Relaxed point defects in Sb4SiTe7 (P-3m1)

Each is one defect in a periodic cell, named by the atoms that it adds and removes. Nearby atoms may have rearranged, and its site needn't be the most stable one. Unless it was free, the lattice is the bulk crystal's, which may come from another functional.

One Sb vacancy (Sb27Si7Te49, charge -3), relaxed in r2SCAN+rVV10:
83
Lattice="-8.4938 -7.3559 0 2.1235 -11.0338 0 -2.1235 -3.6779 24.0191" pbc="T T T"
Si -4.236 -14.717 0.02
Si -8.479 -7.387 0.01
Si -0.019 -7.327 0.019
Si -2.124 -3.671 0.026
Si -6.297 -11.189 0.101
Si -2.03 -10.891 0.09
Si -4.423 -7.34 0.101
Te -4.258 -9.797 1.546
Te -6.355 -13.508 1.59
Te -2.148 -13.484 1.576
Te -0.014 -9.771 1.59
Te -6.426 -6.128 1.578
Te -2.126 -6.119 1.574
Te -0.003 -2.45 1.571
Sb 0.104 -12.207 3.634
Sb -4.341 -4.817 3.642
Sb -4.242 -12.335 3.685
Sb -6.451 -8.565 3.716
Sb -2.081 -8.553 3.678
Sb -0.037 -5.024 3.682
Te -6.386 -18.309 5.226
Te -4.316 -14.701 5.246
Te -6.397 -11.066 5.346
Te -2.101 -10.997 5.326
Te -0.028 -7.372 5.303
Te -4.31 -7.329 5.325
Te -2.179 -3.674 5.281
Te -6.347 -13.509 8.276
Te -2.104 -13.487 8.273
Te -8.485 -9.823 8.269
Te -4.219 -9.816 8.285
Te 0.034 -9.812 8.279
Te -6.355 -6.138 8.274
Te -2.112 -6.131 8.279
Sb -6.369 -15.932 10.011
Sb -4.243 -12.252 10.004
Sb -0.018 -12.26 9.992
Sb -8.49 -12.243 9.99
Sb -6.381 -8.58 9.999
Sb -2.114 -8.567 10.003
Sb -4.239 -4.907 10
Te -6.372 -18.391 11.996
Te -4.244 -14.709 12.001
Te -6.367 -11.036 11.989
Te -2.121 -11.033 11.992
Te -4.258 -7.357 11.991
Te 0.003 -7.361 11.995
Te -2.126 -3.679 12
Sb -4.254 -17.175 13.976
Sb -6.364 -13.5 13.982
Sb -2.121 -13.5 13.988
Sb -8.496 -9.817 13.989
Sb -4.247 -9.825 13.997
Sb 0.007 -9.807 13.994
Sb -2.125 -6.138 13.983
Te -6.393 -15.924 15.717
Te -8.515 -12.261 15.701
Te -4.276 -12.252 15.716
Te -0.015 -12.256 15.712
Te -6.392 -8.575 15.707
Te -2.143 -8.576 15.714
Te -4.264 -4.902 15.707
Te -6.336 -18.394 18.681
Te -8.456 -14.728 18.705
Te -4.213 -14.733 18.681
Te -2.086 -11.067 18.682
Te -6.35 -11.045 18.695
Te -4.192 -7.392 18.675
Te -2.075 -3.709 18.682
Sb -4.258 -17.183 20.428
Sb -6.356 -13.482 20.422
Sb -2.138 -13.459 20.445
Sb -8.5 -9.827 20.444
Sb -4.219 -9.797 20.424
Sb -2.135 -6.11 20.431
Sb -8.456 -17.152 20.463
Te -8.494 -19.621 22.413
Te -6.368 -15.969 22.383
Te -2.103 -15.958 22.415
Te -8.494 -12.251 22.399
Te -4.207 -12.268 22.399
Te -6.355 -8.582 22.406
Te -2.115 -8.603 22.409

One Si vacancy (Sb28Si6Te49, charge -2), relaxed in r2SCAN+rVV10:
83
Lattice="-8.4938 -7.3559 0 2.1235 -11.0338 0 -2.1235 -3.6779 24.0191" pbc="T T T"
Si -4.275 -14.736 0.006
Si -6.386 -11.021 0.001
Si -4.255 -7.318 -0.002
Te -6.381 -13.491 1.579
Te -2.127 -13.474 1.581
Te -4.273 -9.808 1.564
Te -0.028 -9.79 1.589
Te -6.351 -6.102 1.582
Te -2.136 -6.119 1.569
Te -0.014 -2.47 1.58
Sb -2.035 -8.607 3.507
Sb -4.336 -4.963 3.535
Sb -0.034 -4.809 3.535
Sb -6.417 -15.937 3.607
Sb -4.247 -12.254 3.58
Sb -0.011 -12.284 3.619
Sb -6.341 -8.575 3.582
Te -6.391 -18.38 5.299
Te -4.298 -14.687 5.295
Te -6.4 -11 5.294
Te -2.165 -11.023 5.303
Te -0.041 -7.37 5.308
Te -4.318 -7.339 5.3
Te -2.133 -3.644 5.314
Te -4.235 -17.163 8.3
Te -6.35 -13.497 8.291
Te -2.103 -13.494 8.295
Te -8.474 -9.81 8.29
Te -4.225 -9.812 8.29
Te 0.022 -9.821 8.295
Te -2.107 -6.14 8.284
Sb -6.371 -15.933 10.031
Sb -8.494 -12.25 10.006
Sb -4.249 -12.252 10.01
Sb 0.002 -12.24 10.019
Sb -6.375 -8.575 10.012
Sb -2.122 -8.571 10.015
Sb -4.248 -4.896 10.019
Te -6.373 -18.388 12.007
Te -4.249 -14.709 12.007
Te -6.373 -11.037 12.003
Te -2.124 -11.035 12.012
Te -4.251 -7.363 12.007
Te -0.002 -7.357 12.008
Te -2.124 -3.682 12.005
Sb -4.248 -17.173 13.997
Sb -6.373 -13.497 14.002
Sb -2.121 -13.495 14.003
Sb -8.497 -9.828 13.995
Sb -4.245 -9.817 14.005
Sb -0.001 -9.818 14.009
Sb -2.129 -6.136 13.982
Te -6.391 -15.931 15.733
Te -4.27 -12.257 15.726
Te -0.025 -12.258 15.723
Te -8.526 -12.249 15.716
Te -6.394 -8.576 15.72
Te -2.147 -8.573 15.725
Te -4.263 -4.907 15.717
Te -6.364 -18.428 18.699
Te -8.458 -14.704 18.702
Te -4.18 -14.734 18.711
Te -2.097 -11.071 18.714
Te -6.336 -11.048 18.708
Te -4.203 -7.383 18.713
Te -2.106 -3.687 18.712
Sb -2.147 -13.49 20.43
Sb -8.484 -9.782 20.405
Sb -4.248 -9.812 20.423
Sb -2.074 -6.13 20.396
Sb -8.458 -17.263 20.484
Sb -4.163 -17.103 20.479
Sb -6.46 -13.46 20.501
Te -8.486 -19.601 22.432
Te -6.361 -15.951 22.442
Te -2.145 -15.964 22.437
Te -8.473 -12.281 22.419
Te -4.233 -12.262 22.447
Te -6.372 -8.598 22.431
Te -2.12 -8.58 22.433
Si -4.232 -14.747 24.007
Si -2.112 -11.042 24.014
Si -4.203 -7.326 24.01

One Te vacancy (Sb28Si7Te48, charge +2), relaxed in r2SCAN+rVV10:
83
Lattice="-8.4938 -7.3559 0 2.1235 -11.0338 0 -2.1235 -3.6779 24.0191" pbc="T T T"
Si -4.259 -14.714 -0.001
Si -6.37 -11.034 0
Si -2.137 -11.025 0.004
Si -8.48 -7.351 -0.001
Si -4.245 -7.354 0.003
Te -6.383 -13.482 1.582
Te -2.135 -13.477 1.586
Te -4.255 -9.801 1.584
Te -0.007 -9.795 1.592
Te -6.386 -6.134 1.59
Te -2.136 -6.121 1.585
Te -0.006 -2.439 1.586
Sb -6.381 -15.941 3.617
Sb -4.254 -12.266 3.578
Sb -0.016 -12.274 3.592
Sb -6.378 -8.583 3.629
Sb -2.125 -8.59 3.601
Sb -4.253 -4.911 3.596
Sb -0.005 -4.909 3.603
Te -6.41 -18.376 5.315
Te -4.26 -14.667 5.316
Te -6.405 -11.047 5.33
Te -2.186 -11.025 5.301
Te -4.268 -7.346 5.322
Te -0.035 -7.331 5.318
Te -2.171 -3.668 5.3
Te -8.494 -9.892 8.172
Te -0.063 -9.78 8.17
Te -6.286 -6.098 8.156
Te -2.091 -6.133 8.324
Te -6.309 -13.602 8.38
Te -2.023 -13.38 8.403
Te -4.335 -9.799 8.364
Sb -6.377 -16.042 9.846
Sb -6.463 -8.543 9.806
Sb 0.088 -12.196 9.892
Sb -2.15 -8.54 10.05
Sb -8.5 -12.299 10.07
Sb -4.209 -4.894 10.069
Sb -4.243 -12.242 10.261
Te -8.463 -14.761 11.964
Te -4.263 -14.754 12.029
Te -2.069 -11.045 12.045
Te -4.294 -7.357 11.97
Te -2.102 -3.638 11.98
Te -6.4 -10.99 12.052
Sb -2.121 -6.151 13.751
Sb -6.363 -13.455 13.939
Sb -2.154 -13.503 13.945
Sb -4.214 -9.86 13.961
Sb -4.329 -17.234 14.114
Sb 0.098 -9.852 14.207
Sb -8.485 -9.716 14.17
Te -8.55 -12.153 15.633
Te -2.03 -8.595 15.647
Te -4.342 -5.019 15.606
Te -4.276 -12.267 15.687
Te -6.368 -15.858 15.841
Te -6.306 -8.614 15.841
Te -0.074 -12.296 15.855
Te -6.327 -18.403 18.69
Te -8.459 -14.702 18.682
Te -4.194 -14.729 18.711
Te -6.332 -11.06 18.696
Te -2.099 -11.042 18.688
Te -4.182 -7.369 18.71
Te -2.101 -3.72 18.694
Sb -8.481 -17.163 20.383
Sb -4.229 -17.154 20.428
Sb -6.361 -13.485 20.411
Sb -2.111 -13.479 20.416
Sb -8.479 -9.804 20.4
Sb -4.242 -9.799 20.417
Sb -2.117 -6.124 20.438
Te -8.475 -19.612 22.426
Te -6.36 -15.95 22.431
Te -2.108 -15.944 22.43
Te -8.477 -12.265 22.435
Te -4.228 -12.272 22.43
Te -6.358 -8.597 22.43
Te -2.112 -8.592 22.434
Si -2.121 -11.038 24.015
Si -4.23 -7.363 24.014

One Te vacancy (Sb28Si7Te48, charge -2), relaxed in r2SCAN+rVV10:
83
Lattice="-8.4938 -7.3559 0 2.1235 -11.0338 0 -2.1235 -3.6779 24.0191" pbc="T T T"
Si -6.372 -11.052 0.009
Si -2.118 -11.03 0.02
Te -6.373 -13.456 1.572
Te -2.132 -13.462 1.577
Te -4.254 -9.783 1.571
Te 0.001 -9.793 1.579
Te -6.381 -6.104 1.579
Te -2.142 -6.107 1.575
Te -0.002 -2.424 1.581
Sb -6.371 -15.96 3.639
Sb -4.254 -12.268 3.619
Sb -0.007 -12.274 3.616
Sb -6.371 -8.592 3.621
Sb -2.12 -8.588 3.624
Sb -4.252 -4.92 3.639
Sb 0.004 -4.913 3.618
Te -6.393 -18.368 5.344
Te -6.398 -11.019 5.333
Te -2.171 -11 5.34
Te -4.262 -7.332 5.345
Te -0.039 -7.335 5.343
Te -2.154 -3.642 5.342
Te -4.277 -14.677 5.355
Te -4.234 -17.13 8.304
Te -6.404 -13.476 8.297
Te -2.093 -13.413 8.267
Te -8.456 -9.835 8.286
Te -4.258 -9.758 8.348
Te -0.004 -9.783 8.299
Te -2.106 -6.113 8.325
Sb 0.001 -12.238 9.942
Sb -6.376 -15.926 10.015
Sb -8.487 -12.335 10.028
Sb -4.341 -4.926 10.019
Sb -4.155 -12.229 10.08
Sb -6.389 -8.759 10.099
Sb -2.153 -8.495 10.172
Te -6.396 -18.362 11.99
Te -8.467 -14.706 11.975
Te -4.32 -14.672 11.974
Te -2.075 -11.021 11.994
Te -4.294 -7.269 12
Te -2.143 -3.671 12.039
Te -6.344 -11.064 12.056
Sb -2.167 -13.578 13.902
Sb -8.491 -9.863 13.924
Sb -2.106 -6.197 13.947
Sb -4.188 -9.776 13.971
Sb -4.587 -17.136 14.14
Sb -8.132 -17.251 14.197
Sb -6.318 -13.663 14.416
Te -2.237 -15.962 15.641
Te -0.05 -12.31 15.663
Te -8.481 -12.247 15.692
Te -4.261 -12.189 15.692
Te -2.03 -8.613 15.661
Te -6.403 -8.549 15.659
Te -6.335 -18.36 18.638
Te -8.421 -14.721 18.632
Te -4.229 -14.711 18.628
Te -6.33 -11.024 18.663
Te -2.088 -11.026 18.666
Te -4.196 -7.357 18.664
Te -2.1 -3.678 18.664
Sb -6.362 -13.487 20.348
Sb -8.462 -17.142 20.357
Sb -4.244 -17.141 20.363
Sb -2.12 -13.465 20.376
Sb -8.497 -9.797 20.383
Sb -4.242 -9.793 20.403
Sb -2.127 -6.117 20.401
Te -8.494 -19.611 22.41
Te -6.353 -15.934 22.415
Te -2.103 -15.944 22.407
Te -4.231 -12.254 22.431
Te -8.477 -12.23 22.41
Te -6.36 -8.559 22.417
Te -2.11 -8.57 22.427
Si -6.379 -18.38 23.995
Si -10.592 -11.035 23.989
Si -6.374 -11.031 24.01
Si -2.146 -11.045 24.015
Si -4.237 -7.364 24.001

One Te vacancy (Sb28Si7Te48, charge -4), relaxed in r2SCAN+rVV10:
83
Lattice="-8.4938 -7.3559 0 2.1235 -11.0338 0 -2.1235 -3.6779 24.0191" pbc="T T T"
Te -6.394 -13.476 1.55
Te -2.198 -13.455 1.568
Te -4.283 -9.781 1.565
Te -0.03 -9.758 1.599
Te -6.41 -6.111 1.578
Te -2.163 -6.117 1.571
Te -0.036 -2.454 1.586
Sb -6.453 -15.958 3.502
Sb -4.265 -12.27 3.539
Sb -0.041 -12.275 3.506
Sb -6.388 -8.574 3.509
Sb -4.318 -4.886 3.544
Sb -0.022 -4.874 3.539
Sb -2.154 -8.557 3.567
Te -6.433 -18.373 5.266
Te -4.298 -14.675 5.305
Te -6.444 -10.995 5.299
Te -2.185 -11.011 5.302
Te -4.329 -7.302 5.303
Te -0.062 -7.342 5.309
Te -2.167 -3.662 5.279
Te -6.362 -13.53 8.289
Te -2.105 -13.536 8.293
Te -4.24 -9.852 8.304
Te 0.012 -9.863 8.295
Te -8.48 -9.844 8.307
Te -6.355 -6.175 8.291
Te -2.108 -6.178 8.297
Sb -6.384 -15.984 10.024
Sb -8.497 -12.295 10.017
Sb -4.26 -12.296 10.024
Sb -0.018 -12.295 10.037
Sb -6.378 -8.617 10.034
Sb -2.121 -8.621 10.037
Sb -4.254 -4.938 10.016
Te -6.385 -18.425 12.021
Te -4.256 -14.755 12.029
Te -6.374 -11.07 12.017
Te -2.141 -11.073 12.012
Te -4.243 -7.401 12.034
Te -0.008 -7.392 12.013
Te -2.13 -3.717 12.033
Sb -4.264 -17.236 14.019
Sb -6.364 -13.529 14.031
Sb -2.142 -13.541 14.02
Sb -8.501 -9.874 14.033
Sb -4.272 -9.85 14.044
Sb -0.022 -9.854 14.016
Sb -2.12 -6.179 14.024
Te -6.412 -15.976 15.736
Te -0.027 -12.279 15.742
Te -4.286 -4.939 15.734
Te -8.515 -12.282 15.757
Te -4.284 -12.305 15.757
Te -6.399 -8.62 15.763
Te -2.146 -8.606 15.758
Te -4.199 -7.372 18.619
Te -2.138 -3.649 18.614
Te -6.395 -18.357 18.684
Te -4.323 -14.751 18.687
Te -2.104 -11.052 18.709
Te -6.356 -11.025 18.674
Te -8.514 -14.81 18.762
Sb -2.108 -6.153 20.22
Sb -2.186 -13.403 20.292
Sb -4.225 -9.863 20.269
Sb -8.474 -9.697 20.266
Sb -4.443 -17.134 20.417
Sb -6.535 -13.633 20.441
Te -8.538 -19.587 22.388
Sb -6.392 -15.956 22.393
Te -2.143 -15.93 22.431
Te -8.522 -12.266 22.405
Te -4.253 -12.249 22.394
Te -6.412 -8.593 22.396
Te -2.107 -8.563 22.395
Si -4.393 -14.842 23.837
Si -6.437 -18.36 23.872
Si -8.507 -14.715 23.873
Si -0.129 -14.54 23.906
Si -6.42 -11.047 23.944
Si -4.115 -7.346 23.883
Si -2.177 -10.997 23.958

One Te vacancy (Sb28Si7Te48, charge +1, atomic moments summing to 0.5 μB), loosely relaxed in r2SCAN+rVV10:
83
Lattice="-8.4938 -7.3559 0 2.1235 -11.0338 0 -2.1235 -3.6779 24.0191" pbc="T T T"
Si -6.37 -11.033 -0.001
Si -2.138 -11.024 0.005
Si -4.244 -7.356 -0.001
Si 0 -7.358 -0.002
Si -8.48 -7.348 0
Te -6.383 -13.479 1.582
Te -2.136 -13.479 1.584
Te -4.256 -9.795 1.583
Te -0.007 -9.798 1.588
Te -6.386 -6.133 1.587
Te -2.136 -6.12 1.581
Te -0.006 -2.44 1.583
Sb -6.377 -15.943 3.612
Sb -4.251 -12.268 3.577
Sb -0.016 -12.269 3.595
Sb -6.379 -8.591 3.63
Sb -2.122 -8.59 3.609
Sb -4.254 -4.912 3.603
Sb -0.005 -4.908 3.604
Te -6.413 -18.372 5.319
Te -4.264 -14.67 5.317
Te -6.406 -11.046 5.334
Te -2.181 -11.023 5.309
Te -4.271 -7.349 5.329
Te -0.028 -7.329 5.323
Te -2.172 -3.665 5.31
Te -8.494 -9.868 8.2
Te -0.039 -9.784 8.212
Te -6.304 -6.098 8.194
Te -2.099 -6.135 8.333
Te -6.304 -13.593 8.411
Te -2.034 -13.395 8.421
Te -4.304 -9.816 8.366
Sb -6.475 -8.524 9.849
Sb -6.383 -16.084 9.927
Sb 0.129 -12.179 9.947
Sb -8.492 -12.306 10.068
Sb -2.161 -8.549 10.065
Sb -4.214 -4.881 10.08
Sb -4.239 -12.25 10.228
Te -8.458 -14.758 11.962
Te -4.262 -14.759 12.032
Te -2.063 -11.036 12.043
Te -4.301 -7.368 11.971
Te -2.104 -3.635 11.979
Te -6.406 -10.994 12.052
Sb -2.126 -6.147 13.787
Sb -2.15 -13.516 13.936
Sb -6.372 -13.45 13.944
Sb -4.203 -9.852 13.95
Sb -4.373 -17.256 14.062
Sb -8.48 -9.666 14.087
Sb 0.114 -9.876 14.159
Te -8.556 -12.16 15.603
Te -2.057 -8.58 15.644
Te -4.332 -4.999 15.59
Te -4.27 -12.265 15.682
Te -6.368 -15.89 15.811
Te -0.06 -12.294 15.819
Te -6.332 -8.613 15.803
Te -6.325 -18.409 18.687
Te -8.457 -14.702 18.679
Te -4.192 -14.731 18.703
Te -6.338 -11.061 18.692
Te -2.093 -11.037 18.683
Te -4.185 -7.37 18.704
Te -2.1 -3.717 18.696
Sb -8.477 -17.155 20.382
Sb -4.229 -17.158 20.423
Sb -6.361 -13.484 20.408
Sb -2.111 -13.476 20.408
Sb -8.483 -9.802 20.402
Sb -4.245 -9.799 20.408
Sb -2.117 -6.121 20.437
Te -8.475 -19.612 22.429
Te -6.359 -15.948 22.434
Te -2.107 -15.942 22.43
Te -8.476 -12.267 22.434
Te -4.231 -12.272 22.433
Te -6.359 -8.594 22.432
Te -2.112 -8.596 22.433
Si -6.38 -18.395 24.015
Si -4.228 -7.364 24.01

One Te vacancy (Sb28Si7Te48, charge -1, atomic moments summing to 0.5 μB), relaxed in r2SCAN+rVV10:
83
Lattice="-8.4938 -7.3559 0 2.1235 -11.0338 0 -2.1235 -3.6779 24.0191" pbc="T T T"
Si -4.242 -14.698 0.006
Si -6.379 -11.047 0.033
Si -2.121 -11.025 0.038
Si -8.475 -7.359 0.007
Si -4.246 -7.353 0.022
Si -0.01 -7.362 0.015
Si -2.117 -3.681 0.006
Te -6.374 -13.466 1.599
Te -2.131 -13.464 1.599
Te -4.252 -9.792 1.605
Te -0.007 -9.794 1.604
Te -6.381 -6.112 1.6
Te -2.133 -6.116 1.598
Te -0.007 -2.435 1.605
Sb -6.377 -15.95 3.637
Sb -4.25 -12.268 3.623
Sb -0.007 -12.264 3.628
Sb -6.376 -8.58 3.623
Sb -2.125 -8.582 3.636
Sb -4.256 -4.914 3.631
Sb 0.002 -4.907 3.64
Te -6.4 -18.366 5.343
Te -4.282 -14.691 5.345
Te -6.394 -11.011 5.332
Te -2.161 -11.002 5.343
Te -4.276 -7.331 5.345
Te -0.029 -7.334 5.35
Te -2.156 -3.651 5.337
Te -4.239 -17.166 8.292
Te -6.363 -13.49 8.295
Te -2.098 -13.473 8.266
Te -8.461 -9.824 8.282
Te -4.234 -9.775 8.311
Te -0.006 -9.818 8.286
Te -2.101 -6.122 8.299
Sb -6.39 -15.935 9.991
Sb -8.479 -12.296 9.995
Sb -4.168 -12.224 10.037
Sb 0 -12.247 9.969
Sb -4.293 -4.917 9.992
Sb -6.392 -8.689 10.071
Sb -2.167 -8.51 10.103
Te -6.39 -18.395 11.961
Te -8.484 -14.715 11.959
Te -4.271 -14.688 11.954
Te -6.34 -11.077 12.027
Te -2.065 -10.999 12.012
Te -4.31 -7.313 12.001
Te -2.137 -3.68 11.995
Sb -2.145 -13.53 13.913
Sb -2.123 -6.155 13.949
Sb -4.457 -17.094 14.019
Sb -8.496 -9.831 13.951
Sb -4.227 -9.791 13.984
Sb -6.359 -13.614 14.115
Sb 0.17 -9.831 14.056
Te -2.213 -15.946 15.627
Te -0.028 -12.257 15.643
Te -6.41 -8.53 15.648
Te -8.495 -12.264 15.664
Te -4.281 -12.256 15.656
Te -2.066 -8.597 15.66
Te -6.33 -18.357 18.663
Te -8.414 -14.734 18.657
Te -4.224 -14.733 18.67
Te -6.329 -11.034 18.683
Te -2.081 -11.037 18.689
Te -4.203 -7.362 18.692
Te -2.088 -3.683 18.686
Sb -4.239 -17.15 20.419
Sb -8.467 -17.144 20.405
Sb -6.358 -13.481 20.394
Sb -2.115 -13.462 20.409
Sb -8.49 -9.793 20.4
Sb -4.239 -9.797 20.417
Sb -2.115 -6.12 20.418
Te -8.478 -19.615 22.446
Te -6.355 -15.935 22.448
Te -2.101 -15.942 22.444
Te -8.477 -12.249 22.445
Te -6.354 -8.582 22.449
Te -2.112 -8.574 22.449
Te -4.228 -12.255 22.452

One interstitial Sb atom (Sb29Si7Te49, charge +1), relaxed in r2SCAN+rVV10:
85
Lattice="-8.4938 -7.3559 0 2.1235 -11.0338 0 -2.1235 -3.6779 24.0191" pbc="T T T"
Te -6.429 -13.555 1.42
Te -2.244 -13.555 1.396
Te -0.164 -9.886 1.396
Te -2.176 -6.122 1.415
Te -0.068 -2.522 1.412
Te -4.307 -9.86 1.47
Te -6.433 -6.178 1.483
Sb -0.115 -12.402 3.334
Sb -6.47 -16.175 3.384
Sb -4.262 -12.258 3.44
Sb -6.383 -8.666 3.434
Sb -2.253 -8.653 3.355
Sb -4.248 -4.973 3.454
Sb 0.022 -4.947 3.517
Te -6.58 -18.557 5.073
Te -2.189 -10.971 5.101
Te -2.089 -3.702 5.148
Te -6.404 -11.079 5.217
Te -4.386 -7.388 5.179
Te -0.227 -7.338 5.237
Te -3.518 -14.305 5.52
Sb -5.916 -15.596 6.181
Te -8.447 -9.771 8.422
Te -4.194 -9.79 8.405
Te 0.056 -9.769 8.437
Te -6.289 -6.1 8.422
Te -2.078 -6.075 8.404
Te -6.32 -13.392 8.488
Te -1.994 -13.391 8.515
Sb -6.327 -8.583 10.133
Sb -2.093 -8.514 10.115
Sb -6.328 -15.867 10.205
Sb -8.495 -12.175 10.163
Sb -4.172 -12.16 10.195
Sb 0.083 -12.174 10.188
Sb -4.156 -4.829 10.154
Te -6.295 -18.34 12.141
Te -8.477 -14.669 12.111
Te -4.203 -14.661 12.132
Te -6.366 -10.971 12.115
Te -2.081 -10.983 12.124
Te -4.212 -7.322 12.117
Te -2.108 -3.626 12.123
Sb -4.196 -17.126 14.067
Sb -6.333 -13.464 14.092
Sb -2.097 -13.438 14.124
Sb -8.465 -9.768 14.133
Sb -4.211 -9.766 14.083
Sb 0.052 -9.769 14.082
Sb -2.104 -6.092 14.09
Te -6.361 -15.89 15.798
Te -2.123 -15.891 15.821
Te -8.494 -12.23 15.809
Te -4.252 -12.209 15.814
Te -0.002 -12.194 15.832
Te -6.366 -8.54 15.808
Te -2.111 -8.54 15.784
Te -6.368 -18.442 18.599
Te -8.505 -14.763 18.612
Te -4.247 -14.759 18.574
Te -6.398 -11.093 18.591
Te -2.141 -11.087 18.584
Te -4.257 -7.416 18.575
Te -2.131 -3.718 18.594
Sb -8.508 -17.211 20.316
Sb -4.276 -17.186 20.26
Sb -6.403 -13.529 20.297
Sb -2.144 -13.493 20.309
Sb -8.537 -9.86 20.34
Sb -4.311 -9.852 20.256
Sb -2.144 -6.145 20.298
Te -8.546 -19.676 22.314
Te -6.43 -16.012 22.293
Te -2.161 -15.972 22.315
Te -8.534 -12.316 22.318
Te -4.296 -12.305 22.321
Te -6.412 -8.641 22.313
Te -2.159 -8.626 22.316
Si -4.25 -14.753 23.845
Si -6.452 -18.385 23.885
Si -8.609 -14.882 23.856
Si -2.176 -11.083 23.856
Si -6.371 -10.985 23.865
Si -4.281 -7.408 23.882
Si -2.144 -3.78 23.853

One interstitial Sb atom (Sb29Si7Te49, charge +3), relaxed in r2SCAN+rVV10:
85
Lattice="-8.4938 -7.3559 0 2.1235 -11.0338 0 -2.1235 -3.6779 24.0191" pbc="T T T"
Te -6.365 -13.491 1.492
Te -2.148 -13.471 1.471
Te -4.26 -9.802 1.496
Te -0.008 -9.813 1.528
Te -6.379 -6.125 1.473
Te -2.125 -6.134 1.468
Te -0.019 -2.444 1.51
Sb -4.246 -4.955 3.21
Sb -6.438 -16.016 3.489
Sb -4.215 -12.172 3.496
Sb -0.047 -12.239 3.477
Sb -6.51 -8.639 3.491
Sb -2.064 -8.614 3.463
Sb 0.061 -5.017 3.479
Te -4.284 -7.368 5.134
Te -6.449 -18.385 5.242
Te -4.326 -14.664 5.177
Te -6.41 -11.032 5.22
Te -2.149 -10.995 5.238
Te -0.018 -7.378 5.234
Te -2.08 -3.66 5.168
Sb -4.28 -4.882 6.794
Te -6.367 -13.465 8.418
Te -8.438 -9.79 8.422
Te -4.226 -9.821 8.406
Te 0.033 -9.795 8.441
Te -4.286 -17.161 8.518
Te -2.08 -13.45 8.538
Te -2.079 -6.154 8.501
Sb -8.442 -12.19 10.145
Sb -6.439 -15.838 10.192
Sb -4.305 -12.228 10.157
Sb 0.109 -12.189 10.182
Sb -2.145 -8.651 10.153
Sb -6.329 -8.624 10.165
Sb -4.25 -4.869 10.436
Te -6.342 -18.375 12.12
Te -8.508 -14.677 12.137
Te -6.368 -11.022 12.101
Te -2.131 -11.037 12.132
Te -4.274 -14.686 12.163
Te -4.231 -7.372 12.16
Te -2.098 -3.653 12.16
Sb -4.227 -17.165 14.13
Sb -2.116 -13.491 14.13
Sb 0.007 -9.805 14.052
Sb -2.125 -6.125 14.126
Sb -6.409 -13.491 14.171
Sb -8.467 -9.764 14.169
Sb -4.211 -9.836 14.156
Te -6.388 -15.929 15.811
Te -2.147 -15.925 15.835
Te 0.001 -12.23 15.817
Te -6.364 -8.561 15.849
Te -2.124 -8.584 15.816
Te -4.254 -12.271 15.856
Te -8.531 -12.228 15.857
Te -6.346 -18.408 18.629
Te -8.477 -14.732 18.645
Te -4.223 -14.723 18.638
Te -6.336 -11.052 18.616
Te -2.09 -11.064 18.63
Te -4.212 -7.37 18.63
Te -2.096 -3.679 18.625
Sb -8.518 -17.193 20.328
Sb -4.251 -17.164 20.304
Sb -6.365 -13.495 20.335
Sb -8.488 -9.829 20.297
Sb -4.238 -9.812 20.326
Sb -2.114 -6.111 20.325
Sb -2.136 -13.485 20.369
Te -8.485 -19.635 22.367
Te -2.117 -15.952 22.364
Te -6.362 -15.933 22.379
Te -8.5 -12.275 22.372
Te -4.234 -12.269 22.36
Te -6.335 -8.598 22.365
Te -2.119 -8.59 22.366
Si -6.36 -18.41 23.932
Si -8.479 -14.733 23.939
Si -4.344 -14.697 23.889
Si -6.391 -11.024 23.904
Si -2.027 -11.013 23.863
Si -4.286 -7.396 23.888
Si -2.157 -3.807 23.877

One interstitial Sb atom (Sb29Si7Te49, charge -1), loosely relaxed in r2SCAN+rVV10:
85
Lattice="-8.4938 -7.3559 0 2.1235 -11.0338 0 -2.1235 -3.6779 24.0191" pbc="T T T"
Te -2.23 -13.456 1.35
Te -6.354 -6.148 1.349
Te -6.412 -13.513 1.412
Te 0.014 -9.827 1.413
Te -4.294 -9.723 1.435
Te -2.167 -6.125 1.441
Te -0.084 -2.526 1.356
Sb -6.349 -15.974 3.337
Sb -4.302 -12.223 3.345
Sb -0.104 -12.409 3.416
Sb 0.008 -4.924 3.381
Sb -2.002 -8.675 3.494
Sb -6.511 -8.63 3.498
Sb -4.357 -4.859 3.516
Te -6.627 -18.449 5.104
Te -4.302 -14.546 5.115
Te -2.153 -11.163 5.088
Te 0.182 -7.391 5.074
Te -6.423 -10.986 5.178
Te -2.197 -3.741 5.177
Sb -5.419 -6.767 5.438
Te -2.99 -7.88 6.065
Te -8.477 -9.762 8.447
Te -0.002 -9.739 8.428
Te -2.151 -13.455 8.457
Te -6.386 -13.447 8.474
Te -4.289 -9.826 8.507
Te -4.253 -17.098 8.558
Te -2.081 -5.97 8.571
Sb -0.03 -12.19 10.109
Sb -6.417 -15.874 10.206
Sb -4.291 -12.214 10.189
Sb -8.492 -12.144 10.228
Sb -6.41 -8.54 10.232
Sb -2.139 -8.52 10.196
Sb -4.263 -4.798 10.269
Te -2.137 -10.986 12.123
Te -6.416 -18.342 12.158
Te -4.303 -14.689 12.199
Te -6.349 -10.984 12.214
Te -4.267 -7.312 12.15
Te -0.045 -7.294 12.155
Te -2.133 -3.59 12.166
Sb -4.266 -17.13 14.122
Sb -2.147 -13.448 14.132
Sb -8.497 -9.764 14.148
Sb -4.253 -9.778 14.127
Sb -0.024 -9.764 14.117
Sb -2.147 -6.093 14.134
Sb -6.401 -13.462 14.157
Te -2.168 -15.884 15.849
Te -0.043 -12.199 15.839
Te -6.408 -15.914 15.855
Te -8.553 -12.204 15.862
Te -4.291 -12.218 15.853
Te -6.389 -8.548 15.851
Te -2.158 -8.512 15.857
Te -6.349 -18.405 18.578
Te -8.495 -14.716 18.58
Te -4.245 -14.712 18.586
Te -6.376 -11.049 18.586
Te -2.126 -11.043 18.579
Te -4.25 -7.351 18.592
Te -2.136 -3.68 18.588
Sb -8.529 -17.163 20.256
Sb -4.272 -17.153 20.333
Sb -6.395 -13.497 20.307
Sb -2.152 -13.514 20.314
Sb -8.512 -9.788 20.312
Sb -4.272 -9.829 20.313
Sb -2.175 -6.129 20.301
Te -8.532 -19.634 22.294
Te -6.393 -15.941 22.3
Te -2.155 -15.928 22.296
Te -8.501 -12.278 22.298
Te -4.272 -12.244 22.293
Te -6.394 -8.583 22.267
Te -2.13 -8.599 22.288
Si -6.372 -18.496 23.845
Si -0.012 -14.678 23.831
Si -4.322 -14.789 23.88
Si -8.522 -14.673 23.884
Si -2.213 -11.075 23.892
Si -6.404 -11.049 23.891
Si -4.197 -7.441 23.89
